Relaxed point defects in In2SnTe (P-4m2)

Each is one defect in a periodic cell, named by the atoms that it adds and removes. Nearby atoms may have rearranged, and its site needn't be the most stable one. Unless it was free, the lattice is the bulk crystal's, which may come from another functional.

One Te vacancy (In24Sn12Te11, charge +2), relaxed in r2SCAN:
47
Lattice="9.5519 0 0 0 9.5519 0 0 0 19.2393" pbc="T T T"
In 5.016 2.38 1.187
In 9.319 2.394 1.199
In 4.778 7.155 1.495
In 9.544 7.17 1.492
Te 7.163 2.386 3.158
Te 7.162 7.163 3.207
Te 2.382 7.16 3.254
In 7.156 4.78 4.919
In 7.166 9.544 4.919
In 2.379 5.015 5.226
In 2.387 9.316 5.213
Sn 4.842 0.042 6.444
Sn 9.486 0.06 6.445
Sn 4.836 4.729 6.447
Sn 9.474 4.742 6.45
In 0 7.178 7.852
In 4.766 7.163 7.857
In 0.007 2.4 7.96
In 4.744 2.385 7.955
Te 2.384 7.165 9.612
Te 7.163 7.166 9.589
Te 2.379 2.393 9.685
Te 7.153 2.388 9.656
In 2.394 4.813 11.429
In 7.172 4.8 11.37
In 2.387 9.522 11.42
In 7.163 9.531 11.375
Sn 4.802 4.804 12.825
Sn 9.539 4.789 12.828
Sn 4.789 9.537 12.825
Sn 9.536 9.534 12.825
In 4.815 2.394 14.218
In 9.521 2.385 14.229
In 4.798 7.17 14.282
In 9.531 7.164 14.277
Te 2.395 2.383 15.96
Te 7.165 2.384 16.039
Te 2.389 7.157 15.995
Te 7.164 7.165 16.063
In 2.404 0.014 17.689
In 2.383 4.747 17.691
In 7.18 0.001 17.802
In 7.159 4.767 17.794
Sn 0.04 4.848 19.203
Sn 4.726 4.836 19.204
Sn 0.064 9.492 19.207
Sn 4.743 9.474 19.204

One Te vacancy (In24Sn12Te11, charge -2, atomic moments summing to 1.1 μB), relaxed in r2SCAN:
47
Lattice="9.5519 0 0 0 9.5519 0 0 0 19.2393" pbc="T T T"
Sn 0.003 4.639 0.233
Sn 0.126 0.243 0.273
Sn 4.756 0.163 0.272
Sn 4.661 4.535 0.259
In 4.723 7.122 1.411
In 0.049 7.207 1.42
In 4.278 2.335 2.192
In 0.478 2.484 2.16
Te 7.16 2.386 3.18
Te 2.388 7.152 3.233
Te 7.161 7.16 3.206
In 2.33 4.267 4.215
In 2.474 0.468 4.255
In 7.208 0.045 4.991
In 7.124 4.719 5.001
Sn 0.239 0.118 6.147
Sn 4.532 4.652 6.144
Sn 0.164 4.756 6.143
Sn 4.636 0.002 6.172
In 0.174 7.212 7.545
In 4.616 7.099 7.56
In 4.717 2.338 7.74
In 0.039 2.437 7.735
Te 7.172 7.146 9.333
Te 7.156 2.383 9.519
Te 2.39 7.159 9.563
Te 2.371 2.39 9.651
In 7.187 4.846 11.248
In 7.155 9.466 11.234
In 2.404 4.811 11.413
In 2.374 9.514 11.407
Sn 4.841 4.841 12.827
Sn 9.525 4.814 12.835
Sn 4.811 9.525 12.817
Sn 9.491 9.495 12.823
In 4.813 2.404 14.24
In 9.516 2.376 14.244
In 4.846 7.189 14.403
In 9.464 7.161 14.412
Te 2.391 2.379 15.999
Te 7.162 2.391 16.089
Te 2.382 7.168 16.129
Te 7.149 7.182 16.317
In 2.44 0.051 17.914
In 2.342 4.732 17.912
In 7.217 0.186 18.119
In 7.103 4.628 18.08

One Te vacancy (In24Sn12Te11, charge -3, atomic moments summing to 0.5 μB), relaxed in r2SCAN:
47
Lattice="9.5519 0 0 0 9.5519 0 0 0 19.2393" pbc="T T T"
Sn 4.835 4.783 0.141
Sn 9.498 0.031 0.18
Sn 4.648 0.402 0.341
Sn 0.11 4.377 0.323
In 0.028 7.016 1.376
In 4.748 7.319 1.39
In 4.35 2.747 2.136
In 0.472 2.078 2.171
Te 7.162 2.385 3.23
Te 2.387 7.152 3.182
Te 7.161 7.159 3.207
In 2.734 4.316 4.247
In 2.06 0.447 4.262
In 7.005 0.021 5.034
In 7.309 4.745 5.029
Sn 4.37 0.11 6.094
Sn 0.401 4.642 6.063
Sn 0.011 9.488 6.244
Sn 4.76 4.835 6.256
In 0.138 7.033 7.596
In 4.65 7.285 7.625
In 0.023 2.345 7.677
In 4.749 2.422 7.676
Te 7.175 7.132 9.422
Te 7.163 2.381 9.516
Te 2.377 2.394 9.593
Te 2.377 7.156 9.587
In 7.132 4.797 11.29
In 7.223 9.491 11.264
In 2.354 4.777 11.387
In 2.425 9.549 11.37
Sn 0.017 0.021 12.825
Sn 4.769 4.774 12.829
Sn 9.494 4.849 12.843
Sn 4.846 9.499 12.807
In 4.778 2.357 14.266
In 9.547 2.429 14.28
In 4.798 7.139 14.365
In 9.491 7.227 14.383
Te 2.393 2.377 16.055
Te 7.157 2.379 16.066
Te 2.379 7.166 16.134
Te 7.137 7.178 16.228
In 2.347 0.023 17.974
In 2.417 4.748 17.968
In 7.289 4.653 18.025
In 7.045 0.14 18.057

One Sn vacancy (In24Sn11Te12, charge +4), relaxed in r2SCAN:
47
Lattice="9.5519 0 0 0 9.5519 0 0 0 19.2393" pbc="T T T"
Sn 4.76 9.547 0.333
In 4.77 7.035 1.548
In 4.755 2.504 1.565
In 9.535 2.954 1.827
In 9.548 6.594 1.806
Te 2.368 2.343 3.277
Te 7.154 2.387 3.289
Te 2.38 7.157 3.274
Te 7.168 7.204 3.258
In 7.221 0.008 5.113
In 2.381 4.753 5.065
In 7.174 4.806 5.061
In 2.341 9.524 5.108
Sn 4.779 0 6.413
Sn 4.779 4.785 6.446
Sn 0.001 4.796 6.469
Sn 0.007 0.013 6.571
In 0.002 2.432 7.93
In 4.773 2.385 7.864
In 0.007 7.154 7.942
In 4.779 7.177 7.878
Te 2.411 2.411 9.617
Te 7.146 2.412 9.608
Te 2.413 7.144 9.628
Te 7.149 7.149 9.62
In 2.431 0.002 11.305
In 7.154 0.008 11.296
In 2.383 4.769 11.371
In 7.175 4.776 11.359
Sn 0.013 0.009 12.667
Sn 4.795 0.004 12.766
Sn 4.782 4.777 12.789
Sn 9.551 4.778 12.824
In 9.525 2.341 14.132
In 0.008 7.222 14.122
In 4.754 2.382 14.175
In 4.809 7.174 14.171
Te 2.389 7.155 15.942
Te 2.343 2.368 15.962
Te 7.157 2.377 15.964
Te 7.205 7.167 15.978
In 2.955 9.533 17.409
In 6.593 9.544 17.432
In 2.501 4.759 17.67
In 7.033 4.768 17.688
Sn 9.545 4.762 18.904
Sn 4.761 4.764 19.237

One Sn vacancy (In24Sn11Te12, charge -4), relaxed in r2SCAN:
47
Lattice="9.5519 0 0 0 9.5519 0 0 0 19.2393" pbc="T T T"
Sn 0.007 4.773 0.368
In 9.52 1.791 0.95
In 0.021 7.757 0.946
In 4.775 2.268 1.311
In 4.775 7.29 1.312
Te 2.371 2.361 3.094
Te 7.179 2.362 3.1
Te 2.362 7.201 3.095
Te 7.166 7.194 3.107
In 2.405 0.006 4.844
In 7.139 0 4.85
In 2.397 4.775 4.806
In 7.159 4.778 4.819
Sn 9.548 0.006 6.323
Sn 0.004 4.782 6.315
Sn 4.774 4.775 6.326
Sn 4.77 0.003 6.364
In 4.774 2.396 7.81
In 9.549 2.394 7.793
In 4.763 7.157 7.802
In 9.542 7.17 7.794
Te 2.384 2.384 9.619
Te 7.166 2.38 9.625
Te 7.148 7.15 9.619
Te 2.38 7.168 9.613
In 2.396 4.776 11.425
In 7.157 4.764 11.435
In 7.169 9.542 11.444
In 2.395 9.55 11.445
Sn 4.782 0.006 12.924
Sn 0.004 4.771 12.872
Sn 4.774 4.776 12.91
Sn 0.007 9.548 12.913
In 0.006 2.405 14.391
In 4.773 2.4 14.431
In 0 7.139 14.386
In 4.775 7.16 14.418
Te 2.36 2.372 16.141
Te 7.202 2.365 16.139
Te 2.36 7.179 16.138
Te 7.194 7.169 16.128
In 2.275 4.773 17.928
In 7.296 4.776 17.923
In 7.76 0.021 18.283
In 1.791 9.518 18.285
Sn 4.773 0.002 18.87
Sn 4.786 4.779 19.237

One Sn vacancy (In24Sn11Te12, charge +2), relaxed in r2SCAN:
47
Lattice="9.5519 0 0 0 9.5519 0 0 0 19.2393" pbc="T T T"
Sn 4.718 4.715 0.001
Sn 4.569 9.521 0.23
In 0.32 2.056 1.015
In 4.96 2.395 1.522
In 4.836 7.042 1.485
In 0.044 6.371 1.888
Te 7.478 2.31 3
Te 2.454 2.329 3.114
Te 7.215 7.196 3.246
Te 2.425 7.148 3.281
In 7.272 4.657 4.894
In 2.402 0.07 5.034
In 7.252 0.119 4.965
In 2.426 4.672 4.986
Sn 4.866 4.708 6.329
Sn 4.845 0.011 6.375
Sn 0.042 4.761 6.424
Sn 0.024 0.031 6.483
In 4.866 7.133 7.764
In 0 2.415 7.934
In 4.84 2.379 7.874
In 0.014 7.163 7.859
Te 2.458 7.162 9.542
Te 2.436 2.434 9.612
Te 7.172 7.169 9.624
Te 7.164 2.453 9.7
In 2.421 0.007 11.302
In 7.172 0.01 11.387
In 2.362 4.829 11.356
In 7.115 4.859 11.484
Sn 0.042 0.019 12.76
Sn 4.766 0.027 12.813
Sn 4.685 4.844 12.907
Sn 9.549 4.837 12.863
In 0.076 2.397 14.208
In 4.668 2.407 14.256
In 0.132 7.241 14.274
In 4.632 7.253 14.335
Te 7.149 2.406 15.955
Te 7.182 7.188 15.968
Te 2.332 2.455 16.132
Te 2.307 7.492 16.24
In 6.338 0.014 17.317
In 7.039 4.816 17.747
In 2.417 4.973 17.692
In 1.99 0.364 18.275
Sn 9.537 4.6 18.977

One Sn vacancy (In24Sn11Te12, charge -2), relaxed in r2SCAN:
47
Lattice="9.5519 0 0 0 9.5519 0 0 0 19.2393" pbc="T T T"
Sn 9.541 4.813 0.168
In 0.3 1.936 1.114
In 9.27 7.725 1.196
In 4.827 2.332 1.395
In 4.704 7.209 1.407
Te 7.289 2.317 3.07
Te 2.275 7.212 3.112
Te 2.486 2.374 3.21
Te 7.037 7.149 3.221
In 7.142 0.024 4.899
In 7.174 4.693 4.868
In 2.376 4.826 4.881
In 2.413 9.52 4.919
Sn 4.778 4.755 6.339
Sn 4.784 0.002 6.402
Sn 9.547 0.004 6.358
Sn 9.545 4.77 6.371
In 4.77 2.392 7.84
In 9.545 2.384 7.831
In 4.806 7.143 7.805
In 9.548 7.17 7.813
Te 2.384 2.384 9.617
Te 7.152 2.406 9.644
Te 2.407 7.151 9.593
Te 7.167 7.164 9.618
In 2.392 4.767 11.396
In 7.146 4.805 11.432
In 2.385 9.546 11.404
In 7.172 9.546 11.42
Sn 0.003 4.783 12.836
Sn 4.755 4.776 12.894
Sn 0.006 9.545 12.877
Sn 4.772 9.543 12.863
In 9.523 2.41 14.317
In 0.026 7.142 14.339
In 4.83 2.375 14.353
In 4.69 7.172 14.365
Te 2.378 2.488 16.026
Te 7.147 7.036 16.01
Te 7.214 2.273 16.126
Te 2.317 7.291 16.169
In 7.215 4.706 17.833
In 2.328 4.827 17.846
In 7.688 9.268 18.037
In 1.94 0.304 18.121
Sn 4.8 9.542 19.079
Sn 4.773 4.773 19.236

One Sn vacancy (In24Sn11Te12, charge +3, atomic moments summing to 0.4 μB), relaxed in r2SCAN:
47
Lattice="9.5519 0 0 0 9.5519 0 0 0 19.2393" pbc="T T T"
Sn 4.774 9.545 0.408
In 4.765 2.514 1.582
In 4.77 7.024 1.574
In 9.547 3.12 1.875
In 9.541 6.399 1.896
Te 2.375 2.372 3.287
Te 7.165 2.394 3.279
Te 2.377 7.158 3.271
Te 7.162 7.18 3.282
In 7.205 0.009 5.095
In 2.387 4.766 5.065
In 7.162 4.791 5.064
In 2.35 9.536 5.09
Sn 4.776 0.005 6.425
Sn 0.004 0.013 6.542
Sn -0.001 4.794 6.463
Sn 4.775 4.785 6.459
In 4.765 2.392 7.87
In 9.55 2.426 7.915
In 0.006 7.158 7.923
In 4.781 7.175 7.878
Te 2.4 2.399 9.619
Te 7.148 2.406 9.61
Te 2.407 7.145 9.625
Te 7.157 7.157 9.618
In 7.16 0.006 11.313
In 2.427 9.548 11.321
In 2.391 4.764 11.368
In 7.173 4.78 11.356
Sn 0.014 0.006 12.694
Sn 4.795 0 12.772
Sn 0.003 4.777 12.811
Sn 4.785 4.774 12.778
In 9.535 2.351 14.148
In 0.008 7.207 14.139
In 4.766 2.387 14.172
In 4.793 7.163 14.171
Te 2.372 2.374 15.949
Te 7.157 2.376 15.967
Te 2.393 7.166 15.955
Te 7.18 7.161 15.955
In 6.401 9.54 17.344
In 3.122 9.546 17.36
In 2.511 4.766 17.652
In 7.023 4.769 17.663
Sn 9.544 4.776 18.83
Sn 4.764 4.766 19.236

One Sn vacancy (In24Sn11Te12, charge -3, atomic moments summing to 0.5 μB), relaxed in r2SCAN:
47
Lattice="9.5519 0 0 0 9.5519 0 0 0 19.2393" pbc="T T T"
Sn 4.75 4.756 -0.002
Sn 9.523 4.821 0.263
In 9.547 1.958 0.787
In 0.108 7.676 0.919
In 4.775 2.278 1.364
In 4.791 7.229 1.371
Te 7.245 2.328 3.048
Te 2.33 2.321 3.071
Te 2.369 7.18 3.119
Te 7.238 7.196 3.073
In 2.389 4.727 4.818
In 7.203 4.75 4.776
In 7.156 9.546 4.837
In 2.393 9.548 4.872
Sn 4.785 0.004 6.349
Sn 4.804 4.749 6.275
Sn 0.005 4.756 6.327
Sn 9.539 9.549 6.349
In 4.787 2.393 7.808
In 9.536 2.381 7.823
In 4.783 7.139 7.76
In 9.532 7.15 7.794
Te 2.393 2.393 9.619
Te 2.392 7.149 9.584
Te 7.137 7.135 9.618
Te 7.15 2.391 9.652
In 2.392 4.787 11.427
In 2.382 9.534 11.413
In 7.15 9.531 11.441
In 7.141 4.779 11.476
Sn 4.756 0.001 12.909
Sn 0.005 4.782 12.889
Sn 9.549 9.538 12.886
Sn 4.75 4.799 12.959
In 4.724 2.385 14.419
In 9.548 2.391 14.365
In 9.546 7.155 14.398
In 4.751 7.197 14.458
Te 7.178 2.372 16.117
Te 2.319 2.331 16.169
Te 2.327 7.244 16.189
Te 7.196 7.237 16.162
In 2.27 4.777 17.876
In 7.226 4.792 17.87
In 7.669 0.11 18.309
In 1.962 9.546 18.444
Sn 4.82 9.528 18.981

One Sn vacancy (In24Sn11Te12, charge -1, atomic moments summing to 0.5 μB), relaxed in r2SCAN:
47
Lattice="9.5519 0 0 0 9.5519 0 0 0 19.2393" pbc="T T T"
Sn 4.845 9.525 0.01
In 0.425 2.177 0.984
In 9.22 7.525 1.119
In 4.884 2.369 1.457
In 4.666 7.154 1.484
Te 7.41 2.303 3.015
Te 2.193 7.193 3.09
Te 2.469 2.358 3.187
Te 7.064 7.14 3.211
In 7.165 0.037 4.89
In 7.212 4.675 4.858
In 2.354 4.813 4.885
In 2.385 9.493 4.923
Sn 4.788 4.741 6.29
Sn 4.784 -0.001 6.369
Sn 9.541 0.001 6.388
Sn 9.548 4.762 6.397
In 4.752 2.39 7.821
In 4.812 7.131 7.775
In 9.544 7.162 7.833
In 9.532 2.381 7.858
Te 2.382 2.382 9.619
Te 7.125 2.418 9.644
Te 2.418 7.127 9.591
Te 7.156 7.156 9.618
In 2.39 4.753 11.414
In 2.381 9.533 11.379
In 7.16 9.545 11.403
In 7.131 4.812 11.461
Sn 0 9.541 12.848
Sn 4.761 9.546 12.841
Sn -0.001 4.784 12.867
Sn 4.74 4.786 12.945
In 9.492 2.386 14.314
In 0.038 7.166 14.345
In 4.812 2.352 14.352
In 4.674 7.21 14.378
Te 7.141 7.062 16.024
Te 7.193 2.193 16.146
Te 2.358 2.469 16.051
Te 2.303 7.41 16.222
In 7.155 4.666 17.753
In 2.369 4.884 17.779
In 7.525 9.218 18.116
In 2.178 0.426 18.254
Sn 4.769 4.769 19.237
Sn 9.525 4.844 19.227

One In vacancy (In23Sn12Te12, charge -3), loosely relaxed in r2SCAN:
47
Lattice="9.5519 0 0 0 9.5519 0 0 0 19.2393" pbc="T T T"
Sn 9.531 0.6 0.451
Sn 0.036 4.178 0.459
In 0 7.167 0.978
In 4.773 7.161 1.393
In 4.774 2.389 1.457
Te 2.349 2.389 3.071
Te 7.189 2.39 3.082
Te 2.367 7.174 3.117
Te 7.179 7.157 3.119
In 7.149 0.047 4.815
In 2.41 0.055 4.811
In 2.405 4.727 4.807
In 7.143 4.723 4.821
Sn 0.004 0.011 6.29
Sn 4.777 0.004 6.321
Sn 0.001 4.771 6.29
Sn 4.772 4.776 6.322
In 0 7.167 7.735
In 4.767 2.39 7.778
In 9.55 2.391 7.768
In 4.77 7.167 7.763
Te 2.386 2.386 9.61
Te 7.156 2.38 9.6
Te 2.381 7.164 9.576
Te 7.169 7.153 9.574
In 2.395 4.788 11.395
In 7.17 4.779 11.396
In 2.396 9.536 11.401
In 7.174 9.527 11.385
Sn 0.008 4.776 12.859
Sn 4.782 4.799 12.87
Sn 0.004 9.546 12.859
Sn 4.79 9.542 12.866
In 0.002 2.386 14.339
In 4.783 2.395 14.324
In 0 7.162 14.35
In 4.78 7.172 14.396
Te 2.399 2.376 16.056
Te 7.164 2.389 16.061
Te 2.35 7.168 16.133
Te 7.21 7.152 16.135
In 2.199 0.028 17.997
In 7.336 0.025 17.98
In 2.225 4.739 17.972
In 7.366 4.74 18.003
Sn 4.771 0.011 19.175
Sn 4.788 4.761 19.169

One In vacancy (In23Sn12Te12, charge -2, atomic moments summing to 0.5 μB), relaxed in r2SCAN:
47
Lattice="9.5519 0 0 0 9.5519 0 0 0 19.2393" pbc="T T T"
Sn 4.829 0.047 0.015
Sn 0.064 0.257 0.291
Sn 9.521 4.377 0.388
In 9.547 7.116 1.309
In 4.776 7.152 1.389
In 4.764 2.421 1.517
Te 2.299 2.362 3.041
Te 7.228 2.376 3.043
Te 7.15 7.149 3.185
Te 2.397 7.154 3.181
In 2.406 0.079 4.843
In 7.159 0.084 4.839
In 2.387 4.663 4.833
In 7.161 4.663 4.838
Sn 0.005 0.012 6.312
Sn 4.782 0.011 6.326
Sn 4.774 4.738 6.309
Sn 9.549 4.753 6.319
In 4.778 7.148 7.726
In 0 7.162 7.737
In 4.775 2.381 7.81
In 9.549 2.381 7.803
Te 2.394 7.16 9.55
Te 2.392 2.389 9.617
Te 7.156 2.386 9.62
Te 7.158 7.155 9.554
In 2.406 4.802 11.383
In 7.175 4.801 11.389
In 2.384 9.523 11.377
In 7.144 9.522 11.379
Sn 0.017 4.796 12.847
Sn 9.54 9.536 12.828
Sn 4.789 4.814 12.867
Sn 4.763 9.533 12.861
In 0 2.385 14.282
In 4.775 2.398 14.291
In 9.549 7.175 14.343
In 4.776 7.179 14.397
Te 2.384 2.403 16.041
Te 7.171 2.424 16.039
Te 2.354 7.192 16.131
Te 7.201 7.202 16.135
In 2.376 0.072 17.91
In 7.292 0.096 17.918
In 2.22 4.76 17.943
In 7.276 4.773 17.946
Sn 4.748 4.753 19.182

One interstitial Te atom (In24Sn12Te13, charge -2), relaxed in r2SCAN:
49
Lattice="9.5519 0 0 0 9.5519 0 0 0 19.2393" pbc="T T T"
Sn 4.911 0.166 0.027
Sn 4.742 4.75 0.014
In 9.1 2.358 1.093
In 4.774 7.227 1.309
In 9.457 7.18 1.325
In 4.668 2.5 1.708
Te 1.975 1.149 1.846
Te 2.334 7.043 3.044
Te 7.145 7.163 3.15
Te 7.256 2.42 3.261
Te 3.575 2.822 4.45
In 2.292 0.076 4.604
In 7.155 4.845 4.963
In 7.089 9.528 4.998
In 2.405 5.248 5.247
Sn 0.022 0.014 6.277
Sn 4.611 9.354 6.295
Sn 9.504 4.871 6.48
Sn 4.871 4.925 6.612
In 4.786 2.296 7.622
In 0.013 2.386 7.744
In 0.018 7.27 7.894
In 5.027 7.253 8.13
Te 2.371 2.323 9.462
Te 7.216 2.35 9.537
Te 2.423 7.176 9.607
Te 7.403 7.269 9.872
In 2.347 4.693 11.209
In 2.373 0.032 11.31
In 7.194 4.679 11.352
In 7.23 0.159 11.487
Sn 4.723 4.689 12.645
Sn 4.754 0.014 12.77
Sn 0.038 4.696 12.766
Sn 0.069 0.014 12.892
In 4.643 7.085 14.048
In 4.741 2.389 14.238
In 0.057 7.089 14.186
In 0.105 2.389 14.327
Te 7.046 6.924 15.714
Te 7.16 2.342 15.93
Te 2.414 7.103 15.963
Te 2.45 2.391 16.092
In 7.011 9.303 17.434
In 7.059 4.72 17.672
In 2.371 4.774 17.781
In 2.432 9.501 17.913
Sn 9.351 9.467 18.921
Sn 9.458 4.808 19.087

One interstitial Te atom (In24Sn12Te13, charge -1, atomic moments summing to 0.6 μB), relaxed in r2SCAN:
49
Lattice="9.5519 0 0 0 9.5519 0 0 0 19.2393" pbc="T T T"
Sn 4.876 0.108 0.025
In 9.169 2.423 1.116
In 4.775 7.193 1.339
In 9.475 7.175 1.334
In 4.804 2.484 1.597
Te 1.946 1.175 2.048
Te 2.33 7.009 3.061
Te 7.154 7.154 3.145
Te 7.301 2.425 3.246
Te 3.578 2.836 4.262
In 2.291 9.505 4.712
In 7.155 4.838 4.96
In 7.117 9.524 4.96
In 2.336 5.161 5.204
Sn 9.548 0.012 6.325
Sn 4.657 9.425 6.288
Sn 4.827 4.887 6.527
Sn 9.474 4.862 6.509
In 4.782 2.326 7.682
In 9.547 2.388 7.781
In 0.001 7.26 7.915
In 4.935 7.241 8.025
Te 2.378 2.335 9.489
Te 7.173 2.344 9.557
Te 2.413 7.156 9.61
Te 7.291 7.222 9.784
In 2.391 0.016 11.311
In 2.366 4.693 11.26
In 7.182 4.689 11.365
In 7.204 0.086 11.45
Sn 4.739 4.7 12.702
Sn 0.057 0.021 12.835
Sn 0.031 4.729 12.774
Sn 4.758 9.55 12.775
In 4.675 7.101 14.098
In 4.749 2.369 14.233
In 0.065 7.133 14.18
In 0.066 2.39 14.282
Te 7.091 7.016 15.762
Te 7.162 2.342 15.941
Te 2.416 7.137 15.986
Te 2.422 2.378 16.051
In 7.056 9.366 17.529
In 7.069 4.752 17.639
In 2.372 4.76 17.758
In 2.431 9.526 17.857
Sn 9.419 9.499 19.003
Sn 9.463 4.84 19.052
Sn 4.752 4.766 19.205

One interstitial Sn atom (In24Sn13Te12, charge -2), loosely relaxed in r2SCAN:
49
Lattice="9.5519 0 0 0 9.5519 0 0 0 19.2393" pbc="T T T"
In 4.953 2.479 1.28
In 9.491 7.169 1.348
In 0.112 2.407 1.39
In 4.844 7.217 1.4
Te 7.251 2.327 3.078
Te 2.378 7.189 3.093
Te 7.176 7.139 3.189
Te 3.837 2.859 3.82
Sn 1.175 1.996 3.891
In 7.241 4.707 4.92
In 7.118 9.523 5.052
In 2.792 5.231 5.184
In 1.854 9.166 5.24
Sn 0.286 4.015 5.792
Sn 4.515 0.176 6.181
Sn 5.134 5.218 6.751
Sn 9.172 8.742 6.884
In 9.504 1.916 7.702
In 4.749 2.566 7.674
In 5.041 7.691 8.116
In 9.332 6.064 8.208
Te 2.346 2.428 9.474
Te 7.149 2.477 9.531
Te 2.445 7.231 9.506
Te 7.122 7.28 10.054
In 2.47 0.056 11.22
In 2.27 4.843 11.2
In 7.254 0.281 11.485
In 6.983 4.721 11.468
Sn 9.476 4.821 12.739
Sn 0.154 0.145 12.788
Sn 4.791 0.103 12.772
Sn 4.555 4.735 12.812
In 0.007 7.248 14.112
In 4.741 7.201 14.093
In 4.633 2.404 14.313
In 0.102 2.494 14.268
Te 7.153 7.202 15.838
Te 7.155 2.41 15.911
Te 2.384 7.199 15.92
Te 2.359 2.423 16.151
In 7.226 4.83 17.618
In 7.124 9.548 17.662
In 2.42 4.896 17.786
In 2.333 9.486 17.794
Sn 4.872 4.877 19.102
Sn 4.76 0.043 19.168
Sn 9.469 0.033 19.161
Sn 0.002 4.771 19.153

One interstitial Sn atom (In24Sn13Te12, charge -1, atomic moments summing to 0.5 μB), relaxed in r2SCAN:
49
Lattice="9.5519 0 0 0 9.5519 0 0 0 19.2393" pbc="T T T"
In 4.865 2.487 1.264
In 9.474 7.171 1.299
In 0.119 2.407 1.448
In 4.846 7.215 1.355
Te 2.389 7.193 3.042
Te 7.186 2.356 3.065
Te 7.162 7.141 3.164
Te 3.767 2.812 3.819
Sn 1.048 2.105 4.043
In 7.196 4.71 4.89
In 7.089 9.551 4.928
In 2.727 5.203 5.101
In 2.125 9.201 5.152
Sn 0.194 4.269 6.012
Sn 4.652 0.065 6.34
Sn 9.299 9.044 6.619
Sn 5.045 5.094 6.68
In 4.752 2.503 7.735
In 9.52 2.068 7.79
In 9.371 6.523 7.94
In 4.981 7.473 8.123
Te 2.363 2.392 9.526
Te 2.397 7.162 9.538
Te 7.143 2.422 9.571
Te 7.188 7.21 9.95
In 2.411 0.003 11.267
In 2.33 4.794 11.277
In 7.22 0.175 11.482
In 7.065 4.697 11.466
Sn 4.76 0.035 12.773
Sn 0.098 0.107 12.82
Sn 4.647 4.729 12.826
Sn 9.525 4.805 12.775
In 0.001 7.222 14.163
In 4.748 7.172 14.161
In 4.666 2.369 14.285
In 0.092 2.468 14.279
Te 7.156 2.398 15.914
Te 2.374 7.188 15.945
Te 7.158 7.189 15.895
Te 2.38 2.406 16.115
In 7.203 4.794 17.639
In 7.15 0.017 17.681
In 2.386 4.867 17.77
In 2.351 9.496 17.788
Sn 4.833 4.87 19.084
Sn 4.775 0.05 19.156
Sn 9.499 0.061 19.174
Sn 9.535 4.741 19.162

In in place of one Te atom (In25Sn12Te11, charge +1), loosely relaxed in r2SCAN:
48
Lattice="9.5519 0 0 0 9.5519 0 0 0 19.2393" pbc="T T T"
Sn 0.012 0.081 0.043
Sn 4.737 9.544 0.147
Sn 4.484 4.374 0.321
In 9.223 2.49 1.447
In 4.646 6.993 1.353
In 9.428 7.204 1.421
In 4.096 2.015 2.093
Te 6.849 2.386 3.139
Te 2.301 7.191 3.209
Te 7.067 7.195 3.184
In 1.377 2.485 3.687
In 2.994 0.147 4.6
In 7.12 4.78 4.838
In 7.342 0.083 4.932
In 2.521 4.97 5.039
Sn 0.376 0.295 6.034
Sn 9.535 4.752 6.267
Sn 4.863 4.742 6.484
Sn 5.016 9.509 6.496
In 0.301 7.338 7.495
In 4.824 2.349 7.917
In 0.114 2.438 7.874
In 4.897 7.133 7.915
Te 7.437 7.187 9.437
Te 7.266 2.382 9.617
Te 2.443 7.174 9.554
Te 2.423 2.379 9.68
In 7.282 4.851 11.319
In 7.188 9.479 11.33
In 2.422 4.821 11.414
In 2.337 9.492 11.423
Sn 4.865 4.861 12.768
Sn 4.78 9.544 12.769
Sn 0.035 4.791 12.884
Sn 9.499 9.486 12.896
In 4.796 2.422 14.179
In 9.51 2.367 14.275
In 4.779 7.209 14.321
In 9.472 7.13 14.429
Te 2.393 2.361 15.979
Te 7.105 2.361 16.045
Te 2.386 7.135 16.111
Te 7.03 7.117 16.206
In 2.414 0.024 17.819
In 2.28 4.681 17.829
In 7.128 0.053 17.891
In 6.875 4.62 17.973
Sn 9.384 4.821 19.197
